Relaxed structures: BaSrAgCuO4

Shear strain was applied to BaSrAgCuO4 between [100] and [001]. The strain is the decrease of the right angle between them, in hundredths of a radian. Indices refer to the conventional cell of the ordered crystal (Pmmm). On the tetragonal axes of the simpler crystal in which Ba and Sr aren't told apart, [001] is of the type <100> and [100] is of the type <001>. Only the atoms relaxed in the strained cells.

BaSrAgCuO4 (Pmmm), relaxed in r2SCAN (VASP):
{"group": "Pmmm", "cell": {"a": 3.547, "b": 5.762, "c": 5.86}, "sites": [["Ag", "1a", 0, 0, 0], ["Ba", "1f", 0.5, 0.5, 0], ["Cu", "1g", 0, 0.5, 0.5], ["O", "4u", 0, 0.2586, 0.2747], ["Sr", "1d", 0.5, 0, 0.5]]}

BaSrAgCuO4 (Pmmm), +1.2% shear strain between [100] and [001], relaxed in r2SCAN (VASP):
{"group": "P2/m", "cell": {"a": 3.547, "b": 5.763, "c": 5.86, "beta": 90.69}, "sites": [["Ag", "1a", 0, 0, 0], ["Ba", "1e", 0.5, 0.5, 0], ["Cu", "1f", 0, 0.5, 0.5], ["O", "4o", 0.0008, 0.2586, 0.2747], ["Sr", "1g", 0.5, 0, 0.5]]}

BaSrAgCuO4 (Pmmm), +1.2% shear strain between [100] and [001], relaxed in PBEsol (VASP):
{"group": "P2/m", "cell": {"a": 3.527, "b": 5.721, "c": 5.795, "beta": 90.69}, "sites": [["Ag", "1a", 0, 0, 0], ["Ba", "1e", 0.5, 0.5, 0], ["Cu", "1f", 0, 0.5, 0.5], ["O", "4o", 0.0008, 0.2558, 0.272], ["Sr", "1g", 0.5, 0, 0.5]]}

BaSrAgCuO4 (Pmmm), +2.4% shear strain between [100] and [001], relaxed in r2SCAN (VASP):
{"group": "P2/m", "cell": {"a": 3.548, "b": 5.763, "c": 5.861, "beta": 91.38}, "sites": [["Ag", "1a", 0, 0, 0], ["Ba", "1e", 0.5, 0.5, 0], ["Cu", "1f", 0, 0.5, 0.5], ["O", "4o", 0.0016, 0.2586, 0.2747], ["Sr", "1g", 0.5, 0, 0.5]]}

BaSrAgCuO4 (Pmmm), +2.4% shear strain between [100] and [001], relaxed in PBEsol (VASP):
{"group": "P2/m", "cell": {"a": 3.527, "b": 5.721, "c": 5.796, "beta": 91.38}, "sites": [["Ag", "1a", 0, 0, 0], ["Ba", "1e", 0.5, 0.5, 0], ["Cu", "1f", 0, 0.5, 0.5], ["O", "4o", 0.0016, 0.2559, 0.2721], ["Sr", "1g", 0.5, 0, 0.5]]}

BaSrAgCuO4 (Pmmm), +3.6% shear strain between [100] and [001], relaxed in r2SCAN (VASP):
{"group": "P2/m", "cell": {"a": 3.548, "b": 5.763, "c": 5.861, "beta": 92.06}, "sites": [["Ag", "1a", 0, 0, 0], ["Ba", "1e", 0.5, 0.5, 0], ["Cu", "1f", 0, 0.5, 0.5], ["O", "4o", 0.0024, 0.2586, 0.2748], ["Sr", "1g", 0.5, 0, 0.5]]}

BaSrAgCuO4 (Pmmm), +3.6% shear strain between [100] and [001], relaxed in PBEsol (VASP):
{"group": "P2/m", "cell": {"a": 3.527, "b": 5.721, "c": 5.796, "beta": 92.06}, "sites": [["Ag", "1a", 0, 0, 0], ["Ba", "1e", 0.5, 0.5, 0], ["Cu", "1f", 0, 0.5, 0.5], ["O", "4o", 0.0024, 0.2559, 0.2721], ["Sr", "1g", 0.5, 0, 0.5]]}
